Relaxed crystal structures

NaTi3C2O2 (R-3m), relaxed in r2SCAN:
{"group": "R-3m", "cell": {"a": 3.029, "c": 31.176}, "sites": [["Ti", "3a", 0, 0, 0], ["Ti", "6c", 0, 0, 0.2546], ["C", "6c", 0, 0, 0.3743], ["O", "6c", 0, 0, 0.1159], ["Na", "3b", 0, 0, 0.5]]}

KTi3C2O2 (R-3m), relaxed in r2SCAN:
{"group": "R-3m", "cell": {"a": 3.052, "c": 33.298}, "sites": [["Ti", "3a", 0, 0, 0], ["Ti", "6c", 0, 0, 0.2598], ["C", "6c", 0, 0, 0.3716], ["O", "6c", 0, 0, 0.108], ["K", "3b", 0, 0, 0.5]]}

KTi6C4O4 (P21/m), relaxed in r2SCAN:
{"group": "P2_1/m", "cell": {"a": 5.224, "b": 6.033, "c": 11.419, "beta": 89.46}, "sites": [["Ti", "2e", 0.0003, 0.25, 0.0007], ["Ti", "2b", 0.5, 0, 0], ["C", "2e", 0.3315, 0.25, 0.1118], ["C", "2e", 0.6691, 0.25, 0.8889], ["C", "4f", 0.8309, 0.0002, 0.1113], ["Ti", "2e", 0.6624, 0.25, 0.2216], ["Ti", "2e", 0.3383, 0.25, 0.7826], ["Ti", "4f", 0.1612, -0.001, 0.2208], ["O", "2e", -0.0048, 0.25, 0.3104], ["O", "2e", 0.0072, 0.25, 0.6907], ["O", "4f", 0.4939, -0.0001, 0.312], ["K", "2e", 0.2997, 0.25, 0.4967]]}

CsTi9C6O6 (C2/m), relaxed in r2SCAN:
{"group": "C2/m", "cell": {"a": 5.226, "b": 9.051, "c": 12.335, "beta": 98.14}, "sites": [["Ti", "2a", 0, 0, 0], ["Ti", "4g", 0, 0.3335, 0], ["C", "4i", 0.368, 0, 0.1037], ["C", "8j", 0.3681, 0.3333, 0.1039], ["Ti", "4i", 0.7372, 0, 0.2076], ["Ti", "8j", 0.7357, 0.3329, 0.2075], ["O", "4i", 0.0976, 0, 0.2886], ["O", "8j", 0.0957, 0.3339, 0.2886], ["Cs", "2d", 0, 0.5, 0.5]]}

BaTi9C6O6 (C2/m), relaxed in r2SCAN:
{"group": "C2/m", "cell": {"a": 5.223, "b": 9.046, "c": 11.462, "beta": 98.74}, "sites": [["Ti", "2a", 0, 0, 0], ["Ti", "4g", 0, 0.3338, 0], ["C", "4i", 0.3707, 0, 0.1123], ["C", "8j", 0.371, 0.3333, 0.1127], ["Ti", "4i", 0.7423, 0, 0.2204], ["Ti", "8j", 0.7389, 0.3322, 0.2202], ["O", "4i", 0.1093, 0, 0.3152], ["O", "8j", 0.1031, 0.3355, 0.3152], ["Ba", "2d", 0, 0.5, 0.5]]}

CsTi6C4O4 (P21/m), relaxed in r2SCAN:
{"group": "P2_1/m", "cell": {"a": 5.232, "b": 6.041, "c": 12.109, "beta": 89.3}, "sites": [["Ti", "2e", 0.0002, 0.25, 0.0005], ["Ti", "2b", 0.5, 0, 0], ["C", "2e", 0.3305, 0.25, 0.1053], ["C", "2e", 0.6695, 0.25, 0.8952], ["C", "4f", 0.8302, 0.0001, 0.105], ["Ti", "2e", 0.6606, 0.25, 0.2087], ["Ti", "2e", 0.3398, 0.25, 0.7942], ["Ti", "4f", 0.1602, -0.0008, 0.2078], ["O", "2e", -0.0089, 0.25, 0.2927], ["O", "2e", 0.0071, 0.25, 0.7083], ["O", "4f", 0.4917, -0.0002, 0.2936], ["Cs", "2e", 0.2793, 0.25, 0.4969]]}

BaTi6Ta3C6O6 (C2/m), relaxed in r2SCAN:
{"group": "C2/m", "cell": {"a": 5.294, "b": 9.18, "c": 11.486, "beta": 98.73}, "sites": [["Ta", "2a", 0, 0, 0], ["Ta", "4g", 0, 0.3322, 0], ["C", "4i", 0.3714, 0, 0.116], ["C", "8j", 0.3717, 0.3333, 0.1167], ["Ti", "4i", 0.7444, 0, 0.2216], ["Ti", "8j", 0.7379, 0.331, 0.2231], ["O", "4i", 0.1102, 0, 0.3163], ["O", "8j", 0.1008, 0.3355, 0.3162], ["Ba", "2d", 0, 0.5, 0.5]]}

BaHf3Ti6C6O6 (C2/m), relaxed in r2SCAN:
{"group": "C2/m", "cell": {"a": 5.355, "b": 9.274, "c": 11.624, "beta": 98.84}, "sites": [["Hf", "2a", 0, 0, 0], ["Hf", "4g", 0, 0.3337, 0], ["C", "4i", 0.3737, 0, 0.1213], ["C", "8j", 0.3742, 0.3332, 0.122], ["Ti", "4i", 0.745, 0, 0.2271], ["Ti", "8j", 0.7411, 0.3321, 0.2269], ["O", "4i", 0.1123, 0, 0.3183], ["O", "8j", 0.1034, 0.3364, 0.3184], ["Ba", "2d", 0, 0.5, 0.5]]}

BaTi15C12O6 (P-31m), relaxed in r2SCAN:
{"group": "P-31m", "cell": {"a": 5.257, "c": 16.3}, "sites": [["Ti", "1a", 0, 0, 0], ["Ti", "2c", "1/3", "2/3", 0], ["C", "6k", 0.3334, 0, 0.0772], ["Ti", "6k", 0.6672, 0, 0.1521], ["C", "2e", 0, 0, 0.2316], ["C", "4h", "1/3", "2/3", 0.232], ["Ti", "6k", 0.3355, 0, 0.306], ["O", "6k", 0.6714, 0, 0.3716], ["Ba", "1b", 0, 0, 0.5]]}

SrTi15C12O6 (P-31m), relaxed in r2SCAN:
{"group": "P-31m", "cell": {"a": 5.255, "c": 15.916}, "sites": [["Ti", "1a", 0, 0, 0], ["Ti", "2c", "1/3", "2/3", 0], ["C", "6k", 0.3334, 0, 0.079], ["Ti", "6k", 0.6675, 0, 0.1557], ["C", "2e", 0, 0, 0.2371], ["C", "4h", "1/3", "2/3", 0.2377], ["Ti", "6k", 0.3358, 0, 0.3134], ["O", "6k", 0.6744, 0, 0.3806], ["Sr", "1b", 0, 0, 0.5]]}

BaTi15C12S6 (P-31m), relaxed in r2SCAN:
{"group": "P-31m", "cell": {"a": 5.441, "c": 17.795}, "sites": [["Ti", "1a", 0, 0, 0], ["Ti", "2c", "1/3", "2/3", 0], ["C", "6k", 0.3333, 0, 0.0696], ["Ti", "6k", 0.6664, 0, 0.1365], ["C", "2e", 0, 0, 0.2094], ["C", "4h", "1/3", "2/3", 0.2093], ["Ti", "6k", 0.3324, 0, 0.2729], ["S", "6k", 0.6608, 0, 0.3623], ["Ba", "1b", 0, 0, 0.5]]}

BaTi15C12O6 (P63/mcm), relaxed in r2SCAN:
{"group": "P6_3/mcm", "cell": {"a": 5.257, "c": 32.598}, "sites": [["Ti", "2b", 0, 0, 0], ["Ti", "4d", "1/3", "2/3", 0], ["C", "12k", 0.3333, 0, 0.0386], ["Ti", "12k", 0.6673, 0, 0.076], ["C", "4e", 0, 0, 0.1158], ["C", "8h", "1/3", "2/3", 0.116], ["Ti", "12k", 0.3355, 0, 0.153], ["O", "12k", 0.6715, 0, 0.1858], ["Ba", "2a", 0, 0, 0.25]]}

BaTi15C12O6 (C2/m), relaxed in r2SCAN:
{"group": "C2/m", "cell": {"a": 5.279, "b": 9.162, "c": 16.441, "beta": 87.14}, "sites": [["Ti", "2a", 0, 0, 0], ["Ti", "4g", 0, 0.3242, 0], ["O", "4i", 0.3213, 0, 0.0729], ["C", "8j", 0.8215, 0.1664, 0.0751], ["Ti", "4i", 0.6529, 0, 0.1532], ["Ti", "8j", 0.6377, 0.3289, 0.156], ["C", "4i", -0.037, 0, 0.2255], ["C", "8j", -0.0355, 0.3331, 0.2261], ["Ti", "4i", 0.2962, 0, 0.3053], ["Ti", "8j", 0.78, 0.1642, 0.3105], ["C", "4i", 0.6086, 0, 0.3696], ["O", "8j", 0.6061, 0.3354, 0.366], ["Ba", "2c", 0, 0, 0.5]]}
